Relaxed structures: P-3m1 MgCl2(0001) on Pnma MoO3(100)

6 cells of MgCl2(0001) on 5 of MoO3(100), with [11-20] along [010]; the film is strained by +3.9% and +2.0% in the plane and −1.8% along its normal. The learned potential PET-MAD placed the film on the substrate, for up to three pairs of terminations. DFT then relaxed up to 6 Å on each side of the interface, with the rest of the substrate held and the rest of the film rigid, and the same atoms of each slab alone.

The interface (48 Cl, 24 Mg, 30 Mo and 90 O atoms), relaxed in r2SCAN+rVV10:
192
Lattice="3.6869 0 0 0 19.5073 0 0 0 56" pbc="T T F"
O 0.919 0.112 6.719
O 0.919 4.014 6.719
O 0.919 7.915 6.719
O 0.919 11.816 6.719
O 0.919 15.718 6.719
Mo 0.919 0.282 8.376
Mo 0.919 4.184 8.376
Mo 0.919 8.085 8.376
Mo 0.919 11.987 8.376
Mo 0.919 15.888 8.376
O 0.918 2.015 8.592
O 0.918 5.917 8.592
O 0.918 9.818 8.592
O 0.918 13.72 8.592
O 0.918 17.621 8.592
O 2.762 3.886 8.917
O 2.762 7.788 8.917
O 2.762 11.689 8.917
O 2.762 15.59 8.917
O 2.762 19.492 8.917
O 0.917 0.001 10.754
O 0.917 3.903 10.754
O 0.917 7.804 10.754
O 0.917 11.706 10.754
O 0.917 15.607 10.754
O 2.76 1.88 11.053
O 2.76 5.781 11.053
O 2.76 9.682 11.053
O 2.76 13.584 11.053
O 2.76 17.485 11.053
Mo 2.764 3.609 11.281
Mo 2.764 7.511 11.281
Mo 2.764 11.412 11.281
Mo 2.764 15.313 11.281
Mo 2.764 19.215 11.281
O 2.765 3.767 12.946
O 2.765 7.669 12.946
O 2.765 11.57 12.946
O 2.765 15.472 12.946
O 2.765 19.373 12.946
O 0.922 1.817 13.541
O 0.922 5.718 13.541
O 0.922 9.62 13.541
O 0.922 13.521 13.541
O 0.922 17.422 13.541
Mo 0.922 1.651 15.207
Mo 0.922 5.553 15.207
Mo 0.922 9.454 15.207
Mo 0.922 13.355 15.207
Mo 0.922 17.257 15.207
O 0.922 3.819 15.429
O 0.922 7.721 15.429
O 0.922 11.622 15.429
O 0.922 15.524 15.429
O 0.922 19.425 15.429
O 2.765 1.95 15.737
O 2.765 5.852 15.737
O 2.765 9.753 15.737
O 2.765 13.655 15.737
O 2.765 17.556 15.737
O 0.922 1.951 17.558
O 0.922 5.853 17.558
O 0.922 9.754 17.558
O 0.922 13.655 17.558
O 0.922 17.557 17.558
O 2.765 0.082 17.866
O 2.765 3.984 17.866
O 2.765 7.885 17.866
O 2.765 11.787 17.866
O 2.765 15.688 17.866
Mo 2.765 2.25 18.088
Mo 2.765 6.152 18.088
Mo 2.765 10.053 18.088
Mo 2.765 13.955 18.088
Mo 2.765 17.856 18.088
O 2.765 2.085 19.754
O 2.765 5.986 19.754
O 2.765 9.888 19.754
O 2.765 13.789 19.754
O 2.765 17.691 19.754
O 0.922 0.134 20.349
O 0.922 4.035 20.349
O 0.922 7.937 20.349
O 0.922 11.838 20.349
O 0.922 15.74 20.349
Mo 0.918 0.297 22.012
Mo 0.926 4.203 22.011
Mo 0.919 8.104 22.011
Mo 0.922 12.002 22.011
Mo 0.925 15.905 22.011
O 0.922 2.027 22.237
O 0.922 5.932 22.236
O 0.92 9.833 22.238
O 0.923 13.732 22.236
O 0.921 17.635 22.24
O 2.762 0.001 22.542
O 2.77 3.903 22.537
O 2.763 7.81 22.538
O 2.765 11.701 22.537
O 2.768 15.61 22.535
O 0.931 3.895 24.356
O 0.914 7.807 24.377
O 0.922 11.698 24.37
O 0.931 15.602 24.373
O 0.91 19.5 24.379
O 2.768 13.57 24.647
O 2.766 1.867 24.696
O 2.763 5.776 24.661
O 2.765 9.674 24.709
O 2.762 17.468 24.697
Mo 2.781 3.606 24.892
Mo 2.752 7.507 24.91
Mo 2.765 11.412 24.907
Mo 2.78 15.299 24.9
Mo 2.746 19.204 24.913
O 2.807 3.801 26.546
O 2.736 7.644 26.571
O 2.762 11.61 26.562
O 2.798 15.42 26.562
O 2.722 19.365 26.572
Cl 2.155 9.941 29.335
Cl 0.326 13.257 29.323
Cl 0.333 6.67 29.426
Cl 2.147 16.535 29.439
Cl 0.332 0.247 29.52
Cl 2.145 3.441 29.54
Mg 2.164 12.142 30.642
Mg 0.318 8.879 30.694
Mg 0.312 15.404 30.73
Mg 2.164 5.633 30.802
Mg 2.165 18.654 30.834
Mg 0.313 2.388 30.881
Cl 0.317 11.069 31.988
Cl 2.161 14.283 32.027
Cl 2.166 7.837 32.063
Cl 0.315 17.533 32.135
Cl 2.164 1.291 32.201
Cl 0.313 4.585 32.167
Cl 0.319 0.197 35.172
Cl 2.163 3.448 35.172
Cl 0.319 6.699 35.172
Cl 2.163 9.95 35.172
Cl 0.319 13.202 35.172
Cl 2.163 16.453 35.172
Mg 0.32 2.366 36.499
Mg 2.163 5.617 36.499
Mg 0.32 8.868 36.499
Mg 2.163 12.119 36.499
Mg 0.32 15.371 36.499
Mg 2.163 18.622 36.499
Cl 2.163 1.283 37.825
Cl 0.32 4.534 37.825
Cl 2.163 7.785 37.825
Cl 0.32 11.036 37.825
Cl 2.163 14.287 37.825
Cl 0.32 17.539 37.825
Cl 0.319 0.197 40.914
Cl 2.163 3.448 40.914
Cl 0.319 6.699 40.914
Cl 2.163 9.95 40.914
Cl 0.319 13.202 40.914
Cl 2.163 16.453 40.914
Mg 0.32 2.366 42.241
Mg 2.163 5.617 42.241
Mg 0.32 8.868 42.241
Mg 2.163 12.119 42.241
Mg 0.32 15.371 42.241
Mg 2.163 18.622 42.241
Cl 2.163 1.283 43.567
Cl 0.32 4.534 43.567
Cl 2.163 7.785 43.567
Cl 0.32 11.036 43.567
Cl 2.163 14.287 43.567
Cl 0.32 17.539 43.567
Cl 0.312 0.18 46.649
Cl 2.155 3.431 46.649
Cl 0.312 6.683 46.649
Cl 2.155 9.934 46.649
Cl 0.312 13.185 46.649
Cl 2.155 16.436 46.649
Mg 0.31 2.348 47.975
Mg 2.154 5.599 47.975
Mg 0.31 8.85 47.975
Mg 2.154 12.101 47.975
Mg 0.31 15.353 47.975
Mg 2.154 18.604 47.975
Cl 2.156 1.267 49.312
Cl 0.313 4.518 49.312
Cl 2.156 7.769 49.312
Cl 0.313 11.02 49.312
Cl 2.156 14.272 49.312
Cl 0.313 17.523 49.312

The strained slab of P-3m1 MgCl2(0001) alone (48 Cl and 24 Mg atoms), relaxed in r2SCAN+rVV10:
72
Lattice="3.6869 0 0 0 19.5073 0 0 0 33.6" pbc="T T F"
Cl 0.312 0.211 6.861
Cl 2.156 3.463 6.861
Cl 0.312 6.714 6.861
Cl 2.156 9.965 6.861
Cl 0.312 13.216 6.861
Cl 2.156 16.468 6.861
Mg 0.311 2.381 8.199
Mg 2.155 5.632 8.199
Mg 0.311 8.883 8.199
Mg 2.155 12.135 8.199
Mg 0.311 15.386 8.199
Mg 2.155 18.637 8.199
Cl 2.156 1.296 9.523
Cl 0.313 4.548 9.523
Cl 2.156 7.799 9.523
Cl 0.313 11.05 9.523
Cl 2.156 14.301 9.523
Cl 0.313 17.552 9.523
Cl 0.316 0.196 12.598
Cl 2.16 3.447 12.598
Cl 0.316 6.698 12.598
Cl 2.16 9.949 12.598
Cl 0.316 13.201 12.598
Cl 2.16 16.452 12.598
Mg 0.317 2.365 13.926
Mg 2.16 5.616 13.926
Mg 0.317 8.867 13.926
Mg 2.16 12.118 13.926
Mg 0.317 15.37 13.926
Mg 2.16 18.621 13.926
Cl 2.16 1.282 15.251
Cl 0.317 4.533 15.251
Cl 2.16 7.784 15.251
Cl 0.317 11.035 15.251
Cl 2.16 14.286 15.251
Cl 0.317 17.538 15.251
Cl 0.316 0.196 18.34
Cl 2.16 3.447 18.34
Cl 0.316 6.698 18.34
Cl 2.16 9.949 18.34
Cl 0.316 13.201 18.34
Cl 2.16 16.452 18.34
Mg 0.317 2.365 19.668
Mg 2.16 5.616 19.668
Mg 0.317 8.867 19.668
Mg 2.16 12.118 19.668
Mg 0.317 15.37 19.668
Mg 2.16 18.621 19.668
Cl 2.16 1.282 20.993
Cl 0.317 4.533 20.993
Cl 2.16 7.784 20.993
Cl 0.317 11.035 20.993
Cl 2.16 14.286 20.993
Cl 0.317 17.538 20.993
Cl 0.309 0.179 24.075
Cl 2.152 3.43 24.075
Cl 0.309 6.681 24.075
Cl 2.152 9.933 24.075
Cl 0.309 13.184 24.075
Cl 2.152 16.435 24.075
Mg 0.307 2.347 25.401
Mg 2.151 5.598 25.401
Mg 0.307 8.849 25.401
Mg 2.151 12.101 25.401
Mg 0.307 15.352 25.401
Mg 2.151 18.603 25.401
Cl 2.154 1.266 26.739
Cl 0.31 4.517 26.739
Cl 2.154 7.768 26.739
Cl 0.31 11.019 26.739
Cl 2.154 14.271 26.739
Cl 0.31 17.522 26.739
